Relaxed surfaces of Pb3Zr10B16 (P3m1)

Miller indices refer to the conventional cell with roughly a = 3.2 Å, c = 41.7 Å. A slab's termination, or an adsorbate's site, needn't be the most stable one. Unless it was free, the lattice is the bulk crystal's, which may come from another functional.

A (10-15) slab (64 B, 12 Pb and 40 Zr atoms), relaxed in r2SCAN with the first 45 atoms held:
116
Lattice="3.1991 0 0 1.5996 44.0745 0 0 0 25.5794" pbc="T T F"
B 1.6 14.795 10.832
Zr 1.6 9.181 10.919
B 1.6 3.569 11.007
Pb 3.199 30.356 11.12
B 3.199 7.216 11.241
Zr 1.6 27.635 11.192
Zr 3.199 1.596 11.326
B 1.6 22.087 11.301
B 3.199 25.736 11.536
Zr 3.199 20.112 11.62
B 3.199 43.706 11.649
B 3.199 14.506 11.709
B 1.6 18.147 11.942
Pb 1.6 35.558 11.87
Zr 1.6 12.537 12.03
B 1.6 6.926 12.118
Zr 3.199 4.962 12.441
B 3.199 10.568 12.351
B 1.6 25.447 12.413
B 1.6 43.411 12.524
Zr 3.199 23.477 12.734
B 1.6 2.989 12.76
B 3.199 17.858 12.819
Zr 1.6 32.467 12.792
Pb 1.6 38.712 12.914
Zr 3.199 41.517 12.87
Zr 1.6 15.892 13.141
B 1.6 21.504 13.054
B 1.6 10.278 13.228
Zr 3.199 8.31 13.549
B 3.199 13.924 13.462
B 3.199 2.698 13.637
Zr 3.199 26.764 13.822
Pb 1.6 29.485 13.75
B 1.6 6.345 13.871
B 3.199 21.216 13.931
Zr 1.6 0.725 13.957
Zr 1.6 19.241 14.25
B 1.6 24.865 14.166
B 1.6 13.635 14.339
B 1.6 42.835 14.279
Pb 3.199 34.688 14.5
B 3.199 17.276 14.572
B 3.199 6.055 14.748
Zr 3.199 11.666 14.66
Pb 1.6 40.716 7.153
Zr 3.199 43.366 7.677
B 1.6 4.592 7.848
Zr 1.6 17.537 7.988
B 1.6 11.878 8.134
B 1.6 23.055 8.135
B 3.199 4.418 8.321
Zr 3.199 10.119 8.279
Pb 1.6 31.23 8.283
B 3.199 15.797 8.355
Zr 3.199 28.417 8.509
B 3.199 22.912 8.614
B 1.6 8.207 8.728
Zr 1.6 2.413 8.758
Zr 1.6 20.899 9.041
B 1.6 26.749 9.006
Pb 3.199 36.342 9.026
B 3.199 0.496 9.078
B 1.6 15.393 9.051
Zr 3.199 13.385 9.314
B 3.199 18.965 9.349
B 3.199 7.853 9.425
Zr 1.6 5.9 9.792
B 1.6 11.428 9.793
B 3.199 26.363 9.753
B 1.6 0.2 9.921
Pb 3.199 39.591 9.885
B 3.199 3.864 10.132
Zr 1.6 24.385 10.078
Zr 3.199 33.28 10.147
B 1.6 18.676 10.191
Zr 1.6 42.381 10.198
B 3.199 22.364 10.424
B 3.199 11.136 10.627
Zr 3.199 16.765 10.577
Zr 1.6 4.085 15.001
B 1.6 9.711 14.953
B 3.199 24.562 15.019
B 3.199 42.543 15.151
Zr 1.6 22.591 15.294
B 3.199 2.162 15.393
B 1.6 16.989 15.448
Zr 3.199 31.55 15.483
Zr 1.6 40.622 15.543
B 3.199 20.676 15.674
Pb 3.199 37.748 15.665
B 3.199 9.42 15.787
Zr 3.199 14.961 15.799
B 1.6 1.878 16.232
B 1.6 12.996 16.154
Zr 1.6 7.459 16.261
B 3.199 5.451 16.525
B 1.6 20.391 16.518
Zr 1.6 25.771 16.459
Zr 1.6 43.996 16.549
B 3.199 12.638 16.849
Zr 3.199 18.455 16.83
B 3.199 23.944 16.84
Pb 3.199 28.385 16.877
B 3.199 42.011 16.965
B 1.6 5.042 17.225
Zr 1.6 10.727 17.299
B 1.6 16.448 17.263
B 3.199 8.967 17.447
Pb 1.6 33.772 17.404
B 1.6 23.563 17.521
B 1.6 41.861 17.457
Zr 3.199 3.314 17.596
B 3.199 16.293 17.739
Zr 1.6 30.767 17.841
Zr 3.199 21.786 17.884

A (10-17) slab (80 B, 15 Pb and 50 Zr atoms), relaxed in r2SCAN with the first 51 atoms held:
145
Lattice="3.1991 0 0 1.5996 46.117 0 0 0 27.4895" pbc="T T F"
Zr 3.199 4.946 11.515
B 1.6 2.957 11.611
Pb 3.199 27.125 11.616
Pb 3.199 36.387 11.837
B 3.199 14.515 11.878
Zr 1.6 12.526 11.974
B 3.199 41.1 11.986
B 3.199 10.534 12.069
Zr 1.6 39.179 12.114
B 1.6 22.101 12.341
B 3.199 2.569 12.449
Zr 3.199 20.107 12.435
Zr 1.6 0.581 12.545
B 1.6 18.111 12.527
B 1.6 44.701 12.637
B 1.6 10.146 12.907
Zr 3.199 8.153 13.001
Pb 1.6 32.208 12.954
B 1.6 6.161 13.095
B 3.199 17.724 13.366
Zr 1.6 15.726 13.458
Zr 1.6 29.032 13.518
B 3.199 44.313 13.475
B 3.199 13.737 13.554
Zr 1.6 42.316 13.568
B 3.199 40.327 13.664
B 3.199 5.773 13.934
Zr 3.199 23.248 13.891
Zr 1.6 3.781 14.028
B 1.6 21.323 14.016
B 3.199 1.792 14.124
Pb 1.6 25.96 14.13
B 1.6 13.35 14.392
Pb 1.6 35.222 14.351
Zr 3.199 11.36 14.488
B 1.6 39.935 14.5
B 1.6 9.368 14.582
Zr 3.199 38.014 14.627
Zr 1.6 18.942 14.948
B 3.199 20.936 14.854
B 1.6 1.404 14.962
B 3.199 16.946 15.041
Zr 1.6 45.533 15.059
B 3.199 43.536 15.151
B 3.199 8.981 15.421
Zr 1.6 6.988 15.515
Pb 3.199 31.043 15.468
B 3.199 4.995 15.609
B 1.6 16.559 15.88
Zr 3.199 14.561 15.971
Zr 3.199 27.867 16.031
Zr 1.6 2.812 7.612
Pb 1.616 34.884 7.552
B 3.199 1.006 7.774
B 1.599 20.195 7.82
Zr 3.199 10.499 7.984
B 1.6 12.273 8.029
B 1.6 8.554 8.232
B 3.199 20.005 8.261
B 1.6 0.544 8.42
Zr 1.6 17.898 8.457
Pb 1.574 28.355 8.611
Zr 1.594 31.39 8.601
Zr 1.6 44.665 8.579
B 3.199 16.122 8.711
Zr 3.196 25.531 8.841
B 3.2 42.788 8.784
B 3.199 8.114 8.87
Pb 1.601 37.77 8.948
Zr 1.6 6.139 9.031
B 3.199 4.109 9.117
B 1.597 23.824 9.153
Zr 3.199 13.632 9.359
B 1.6 15.652 9.358
B 1.6 42.308 9.404
B 1.6 11.641 9.623
Zr 3.2 40.428 9.598
B 3.197 23.34 9.833
B 1.6 3.726 9.922
Zr 1.599 21.333 9.909
B 3.199 19.258 9.997
Zr 3.199 1.759 10.088
B 3.199 45.855 10.124
Pb 3.179 33.574 10.206
B 3.199 11.277 10.425
Zr 1.6 9.303 10.542
B 3.199 7.32 10.581
B 1.6 18.872 10.827
Zr 3.192 30.238 10.849
B 1.6 14.872 11.028
Zr 3.199 16.886 11
B 1.6 45.465 10.953
Zr 3.199 43.498 11.11
B 1.6 41.502 11.16
B 1.6 6.922 11.4
Zr 1.598 24.436 11.443
B 3.198 22.519 11.517
Zr 3.2 41.151 16.015
B 1.6 43.137 15.972
B 1.6 12.587 16.089
B 1.602 39.167 16.184
Zr 1.599 22.036 16.442
Zr 3.199 2.622 16.486
B 1.6 4.641 16.459
B 3.201 20.138 16.555
B 1.6 0.647 16.66
Pb 3.131 24.665 16.806
Zr 1.6 10.208 16.947
B 3.2 12.188 16.907
B 3.204 38.784 17.009
B 3.199 8.235 17.064
Zr 1.606 36.809 17.12
Zr 3.202 17.735 17.408
B 1.605 19.741 17.373
Pb 3.205 33.971 17.387
B 3.199 0.261 17.488
B 1.602 15.774 17.561
Zr 3.2 44.317 17.585
B 1.601 42.324 17.658
B 1.6 7.87 17.866
B 1.6 3.862 18.13
Zr 3.199 5.882 18.132
B 3.202 41.877 18.334
B 3.202 15.385 18.363
Zr 1.601 13.365 18.459
B 3.2 11.394 18.618
Zr 1.367 26.618 18.559
Pb 2.407 29.457 18.624
Zr 1.604 40.046 18.57
B 3.206 38.053 18.661
B 3.199 3.395 18.775
Zr 3.212 20.819 18.938
Zr 1.6 1.615 19.033
B 1.609 18.923 19.102
B 1.6 45.632 19.232
B 1.6 10.954 19.258
B 1.609 37.621 19.351
B 1.6 7.236 19.459
Zr 3.199 9.012 19.505
Pb 1.708 23.571 19.616
B 3.208 18.462 19.731
B 3.2 45.437 19.672
Zr 1.606 16.64 19.878
Zr 3.211 36.025 19.904
Pb 1.647 33.13 20.25

A (01-12) slab (64 B, 12 Pb and 40 Zr atoms), relaxed in r2SCAN with the first 67 atoms held:
116
Lattice="3.1991 0 0 0 42.2063 0 0 0 29.8052" pbc="T T F"
Pb 1.6 36.466 11.755
Zr 1.6 7.364 11.883
Zr 0 28.676 11.855
B 0 12.733 12.103
B 1.6 19.861 12.091
Zr 1.6 3.849 12.348
Zr 0 25.244 12.31
B 0 9.233 12.567
B 1.6 16.36 12.555
Zr 1.6 0.421 12.802
Zr 0 21.73 12.775
B 0 5.728 13.031
B 1.6 12.855 13.019
B 1.6 27.118 12.993
Zr 0 18.233 13.238
Pb 0 31.457 13.35
B 0 2.222 13.495
B 1.6 9.354 13.482
B 1.6 23.608 13.458
Zr 0 14.729 13.702
B 1.6 5.848 13.947
B 1.6 20.102 13.922
B 0 27.24 13.908
Zr 1.6 34.086 13.933
Pb 0 40.122 14.066
Zr 0 11.224 14.166
B 1.6 2.338 14.412
B 1.6 16.602 14.386
B 0 23.731 14.373
Pb 0 36.829 14.502
Zr 0 7.728 14.629
Zr 1.6 29.04 14.602
B 1.6 13.097 14.85
B 0 20.225 14.837
Zr 0 4.213 15.095
Zr 1.6 25.607 15.056
B 1.6 9.596 15.313
B 0 16.724 15.301
Zr 0 0.785 15.549
Zr 1.6 22.094 15.522
B 0 27.482 15.74
B 1.6 6.091 15.778
B 0 13.219 15.765
Zr 1.6 18.596 15.985
Pb 1.6 31.821 16.096
B 1.6 2.585 16.242
B 0 9.718 16.229
B 0 23.972 16.204
Zr 1.6 15.092 16.449
B 0 6.212 16.693
B 0 20.466 16.669
B 1.6 27.604 16.655
Zr 0 34.45 16.68
Pb 1.6 40.486 16.812
Zr 1.6 11.587 16.913
B 0 16.965 17.132
B 1.6 24.095 17.12
B 0 2.702 17.158
Pb 1.6 37.193 17.248
Zr 0 29.403 17.348
Zr 1.6 8.091 17.376
B 0 13.46 17.596
B 1.6 20.588 17.584
Zr 1.6 4.577 17.841
Zr 0 25.971 17.803
B 1.6 17.088 18.048
B 0 9.96 18.06
Pb 0 30.714 7.546
B 1.6 26.327 7.848
B 0 26.424 8.352
Zr 1.6 33.313 8.44
Pb 0 36.023 8.712
B 1.6 19.478 8.787
Zr 1.6 28.296 8.984
B 1.6 15.878 9.259
B 0 19.568 9.289
Zr 1.6 24.854 9.634
B 0 15.921 9.771
Zr 1.6 21.416 10.095
B 0 26.756 10.229
Zr 1.6 17.869 10.492
Pb 1.6 31.008 10.452
B 1.6 5.427 10.617
B 0 23.254 10.774
Zr 1.6 14.331 11.012
B 1.6 1.899 11.08
B 0 5.527 11.131
B 1.6 26.873 11.13
Zr 0 33.661 11.108
B 0 19.762 11.182
Zr 1.6 10.874 11.53
B 0 1.931 11.594
B 1.6 23.37 11.647
B 0 16.216 11.652
Zr 0 22.448 18.228
Zr 1.6 1.169 18.345
B 0 6.435 18.51
B 1.6 13.602 18.5
Zr 0 18.944 18.622
B 0 2.992 18.979
B 1.6 10.054 18.97
B 1.6 24.33 18.998
Zr 0 15.489 19.139
B 1.6 6.543 19.393
B 0 24.381 19.509
Zr 0 11.947 19.662
B 1.6 3.124 19.851
Zr 0 8.391 20.064
Pb 0 41.013 20.078
B 1.6 13.898 20.381
Zr 0 4.949 20.489
B 1.6 10.245 20.86
B 0 13.945 20.892
Zr 0 1.797 21.124
B 0 10.329 21.365
Pb 1.6 41.973 23.017

A (10-12) slab (64 B, 12 Pb and 40 Zr atoms), relaxed in r2SCAN with the first 72 atoms held:
116
Lattice="3.1991 0 0 0 42.2063 0 0 0 30.4729" pbc="T T F"
Zr 1.6 20.639 11.882
Zr 0 41.536 11.855
B 1.6 8.142 12.091
B 0 15.268 12.103
Pb 0 30.245 12.223
Zr 0 2.758 12.309
Zr 1.6 24.153 12.348
Pb 1.6 38.788 12.423
B 1.6 11.643 12.554
B 0 18.769 12.566
Zr 0 6.273 12.775
Zr 1.6 27.585 12.802
B 1.6 0.888 12.993
B 1.6 15.148 13.018
B 0 22.274 13.031
Zr 0 9.769 13.238
B 1.6 4.394 13.457
B 1.6 18.649 13.482
B 0 25.784 13.495
Zr 1.6 32.631 13.471
Zr 0 13.274 13.702
B 0 0.762 13.908
B 1.6 7.899 13.922
B 1.6 22.155 13.946
Zr 0 16.778 14.166
B 0 4.272 14.373
B 1.6 11.399 14.385
B 1.6 25.664 14.411
Zr 0 20.275 14.629
Zr 1.6 41.173 14.602
Pb 0 35.132 14.733
B 0 7.778 14.837
B 1.6 14.904 14.849
Pb 1.6 29.881 14.97
Zr 1.6 2.394 15.056
Zr 0 23.789 15.094
Pb 0 38.425 15.169
B 0 11.279 15.301
B 1.6 18.405 15.313
Zr 1.6 5.909 15.521
Zr 0 27.221 15.549
B 0 0.524 15.74
B 0 14.784 15.765
B 1.6 21.911 15.777
Zr 1.6 9.405 15.984
B 0 4.03 16.204
B 0 18.285 16.229
B 1.6 25.42 16.242
Zr 0 32.268 16.217
Zr 1.6 12.91 16.448
B 1.6 0.398 16.654
B 0 7.535 16.668
B 0 21.792 16.693
Zr 1.6 16.414 16.912
B 1.6 3.909 17.119
B 0 11.035 17.132
B 0 25.3 17.158
Zr 0 40.809 17.348
Zr 1.6 19.911 17.375
Pb 1.6 34.768 17.48
B 1.6 7.414 17.584
B 0 14.541 17.596
Pb 0 29.518 17.716
Zr 0 2.03 17.802
Zr 1.6 23.425 17.841
Pb 1.6 38.061 17.916
B 1.6 10.915 18.047
B 0 18.041 18.059
Zr 0 5.545 18.268
Zr 1.6 26.857 18.295
B 1.6 14.421 18.511
B 0 21.547 18.524
B 1.6 1.514 7.872
B 1.6 5.134 8.335
B 0 1.431 8.367
B 0 5.085 8.843
B 1.6 12.014 9.246
Zr 1.6 41.823 9.156
Pb 0 39.079 9.41
Zr 1.6 3.13 9.57
B 1.6 15.577 9.696
B 0 11.928 9.752
Zr 1.6 6.666 10.099
B 0 15.506 10.217
B 1.6 19.101 10.155
B 0 1.218 10.251
Zr 1.6 10.084 10.557
B 0 4.785 10.72
B 0 19.065 10.674
Zr 1.6 13.599 10.965
B 1.6 26.086 11.093
B 1.6 1.115 11.154
B 0 8.255 11.23
Zr 1.6 17.156 11.435
B 1.6 4.659 11.619
B 0 11.734 11.646
B 0 26.014 11.608
Zr 0 9.051 18.691
B 1.6 17.887 18.939
B 0 25.047 18.97
Zr 1.6 31.899 18.981
Zr 0 12.576 19.099
B 1.6 21.413 19.432
B 1.6 7.175 19.464
Zr 0 16.04 19.557
B 1.6 24.92 19.839
B 0 7.113 19.974
Zr 0 19.536 20.072
Zr 0 23.066 20.535
Pb 0 34.414 20.65
Zr 0 26.333 21.02
Pb 1.6 28.91 20.987
B 1.6 21.166 21.299
Zr 0 31.459 21.526
B 0 21.093 21.8
Pb 1.6 33.308 23.57

A (10-15) slab (64 B, 12 Pb and 40 Zr atoms), relaxed in r2SCAN with the first 44 atoms held:
116
Lattice="3.1991 0 0 1.5996 44.0745 0 0 0 25.6058" pbc="T T F"
Zr 1.6 7.439 10.945
B 1.6 13.054 10.859
B 1.6 1.827 11.033
Pb 3.199 28.615 11.147
Zr 1.6 25.893 11.218
B 3.199 5.474 11.268
B 1.6 20.345 11.327
Zr 1.6 43.929 11.353
Zr 3.199 18.371 11.646
B 3.199 23.995 11.563
B 3.199 12.764 11.736
B 3.199 41.964 11.675
Pb 1.6 33.817 11.896
B 1.6 16.406 11.968
B 1.6 5.184 12.144
Zr 1.6 10.795 12.057
B 3.199 8.826 12.377
B 1.6 23.706 12.44
Zr 3.199 3.22 12.467
B 1.6 41.669 12.55
B 1.6 1.247 12.787
B 3.199 16.117 12.846
Zr 3.199 21.736 12.76
Zr 1.6 30.726 12.818
Pb 1.6 36.97 12.94
Zr 3.199 39.776 12.896
B 1.6 19.763 13.08
Zr 1.6 14.151 13.168
B 1.6 8.537 13.254
B 3.199 12.183 13.489
Zr 3.199 6.568 13.576
B 3.199 0.956 13.663
Zr 3.199 25.022 13.848
Pb 1.6 27.744 13.777
B 1.6 4.603 13.898
B 3.199 19.475 13.957
Zr 3.199 43.058 13.983
B 1.6 23.124 14.193
Zr 1.6 17.5 14.276
B 1.6 41.093 14.305
B 1.6 11.894 14.366
Pb 3.199 32.946 14.526
B 3.199 15.535 14.599
Zr 3.199 9.925 14.687
Pb 1.6 38.974 7.179
Zr 3.199 23.386 7.606
Zr 3.199 41.622 7.704
B 1.6 2.852 7.874
Zr 1.6 15.821 8.016
B 1.6 21.582 7.969
B 1.6 10.145 8.16
B 3.199 2.678 8.348
Zr 3.199 8.381 8.308
Pb 1.6 29.466 8.333
B 3.199 14.076 8.387
Zr 3.199 26.695 8.581
B 3.199 21.216 8.67
Zr 1.6 0.671 8.784
B 1.6 6.467 8.754
B 1.6 24.822 8.957
Pb 3.199 34.585 9.048
B 1.6 13.669 9.082
Zr 1.6 19.285 9.056
B 1.6 42.829 9.104
Zr 3.199 11.65 9.336
B 3.199 17.278 9.371
B 3.199 6.111 9.45
Zr 1.6 4.159 9.819
B 1.6 9.687 9.818
B 3.199 24.548 9.806
Pb 3.199 37.845 9.907
B 3.199 42.534 9.947
B 3.199 2.122 10.159
B 1.6 16.978 10.207
Zr 1.6 22.611 10.188
Zr 3.199 31.542 10.185
Zr 1.6 40.64 10.225
B 3.199 20.632 10.469
Zr 3.199 15.05 10.6
B 3.199 9.396 10.653
B 3.199 4.333 14.781
Zr 1.6 2.348 15.027
B 1.6 7.971 14.979
B 3.199 22.84 15.063
B 3.199 40.802 15.177
B 3.199 0.423 15.419
Zr 1.6 20.822 15.399
B 1.6 15.26 15.486
Zr 3.199 29.843 15.518
Zr 1.6 38.881 15.57
B 3.199 18.882 15.714
Pb 3.199 36.008 15.687
B 3.199 7.681 15.813
Zr 3.199 13.218 15.825
B 1.6 11.254 16.175
B 1.6 0.139 16.258
Zr 1.6 5.723 16.292
B 1.6 18.53 16.447
Zr 1.6 24.201 16.451
B 3.199 3.715 16.552
Zr 1.6 42.256 16.575
B 3.199 10.897 16.871
Zr 3.199 16.764 16.885
B 3.199 22.271 16.871
Pb 3.199 26.765 16.908
B 3.199 40.272 16.991
B 1.6 3.305 17.25
Zr 1.6 8.988 17.328
B 1.6 14.708 17.311
B 1.6 22.107 17.346
Pb 1.6 32.108 17.421
B 3.199 7.228 17.473
B 1.6 40.122 17.483
Zr 3.199 1.577 17.622
B 3.199 14.545 17.773
Zr 1.6 29.122 17.891

A (10-13) slab (64 B, 12 Pb and 40 Zr atoms), relaxed in r2SCAN with the first 44 atoms held:
116
Lattice="3.1991 0 0 1.5996 42.6585 0 0 0 25.67" pbc="T T F"
B 3.199 3.388 11.104
B 1.6 17.79 11.14
Zr 1.6 8.766 11.23
Zr 3.199 23.177 11.268
B 3.199 42.393 11.319
B 3.199 14.148 11.358
Pb 1.6 29.265 11.536
Pb 3.199 34.52 11.639
B 3.199 6.856 11.792
B 1.6 21.259 11.829
Zr 1.6 12.233 11.919
Zr 3.199 26.573 11.943
Zr 1.6 40.556 11.896
B 1.6 3.207 12.009
B 3.199 17.611 12.046
Pb 3.199 37.777 12.286
B 3.199 10.319 12.48
B 1.6 24.731 12.519
Zr 3.199 1.289 12.57
Zr 1.6 15.7 12.608
B 1.6 6.676 12.698
B 3.199 21.081 12.735
Zr 3.199 31.566 12.935
B 3.199 42.038 13.132
B 3.199 13.787 13.169
Zr 3.199 4.767 13.261
Zr 1.6 19.16 13.295
B 1.6 10.14 13.386
B 3.199 24.552 13.425
B 1.6 2.848 13.821
Zr 3.199 8.226 13.948
B 3.199 17.25 13.857
Zr 1.6 22.637 13.986
B 1.6 41.853 14.037
B 1.6 13.608 14.075
Pb 3.199 28.725 14.254
Pb 1.6 33.98 14.356
B 1.6 6.316 14.51
B 3.199 20.719 14.546
Zr 3.199 11.693 14.637
Zr 3.199 40.016 14.614
B 3.199 2.668 14.727
Zr 1.6 26.033 14.66
B 1.6 17.071 14.763
Zr 3.199 32.754 7.786
Zr 3.199 5.792 7.941
Zr 1.6 20.206 7.979
B 1.6 0.322 8.075
B 1.599 11.049 8.145
B 3.199 14.802 8.117
B 3.199 25.493 8.15
Pb 3.197 29.819 8.383
B 1.6 4.093 8.519
Zr 3.199 9.343 8.514
Zr 1.599 23.772 8.548
B 3.199 0.238 8.56
B 1.6 14.687 8.58
B 3.199 18.503 8.554
Pb 1.6 35.22 8.565
Zr 1.599 26.994 9.013
B 1.6 7.375 9.112
Zr 3.199 12.614 9.109
B 3.199 21.787 9.149
Zr 3.199 40.999 9.223
B 3.199 3.809 9.283
B 1.6 18.219 9.314
Pb 1.599 38.322 9.286
Zr 1.599 1.891 9.822
B 1.6 10.807 9.847
Zr 3.199 16.327 9.891
B 3.199 25.26 9.862
B 3.199 7.205 9.979
B 1.6 21.616 10.017
Zr 1.6 32.107 10.224
B 1.6 14.308 10.436
B 1.6 42.566 10.419
Zr 1.6 5.329 10.61
Zr 3.199 19.731 10.647
B 3.199 10.643 10.711
B 1.6 25.082 10.724
Zr 1.6 0.731 15.223
B 1.6 9.817 15.156
B 3.199 24.223 15.202
Zr 3.199 15.132 15.257
Pb 1.6 37.232 15.303
B 3.199 6.153 15.432
B 1.6 20.553 15.468
Zr 1.6 31.01 15.702
B 1.6 41.529 15.844
B 1.6 13.255 15.886
Zr 1.6 4.142 15.976
B 3.199 9.654 16.02
Zr 3.199 18.539 16.008
B 1.6 24.058 16.06
B 3.199 2.257 16.561
B 1.599 16.649 16.587
B 3.199 41.354 16.71
Zr 1.6 7.847 16.754
B 3.199 13.089 16.755
Zr 3.199 22.225 16.779
Pb 3.2 33.362 17.219
B 1.6 1.981 17.313
B 3.199 5.779 17.289
B 3.199 16.37 17.347
B 1.6 20.168 17.331
Pb 1.6 28.237 17.296
Zr 1.6 11.118 17.353
Zr 3.199 25.422 17.417
Zr 1.6 39.623 17.41
B 3.199 9.416 17.724
B 1.599 5.665 17.754
B 3.199 20.051 17.796
B 1.6 23.766 17.764
Zr 3.199 0.267 17.901
Zr 1.6 14.668 17.928
Pb 3.2 36.872 18.229
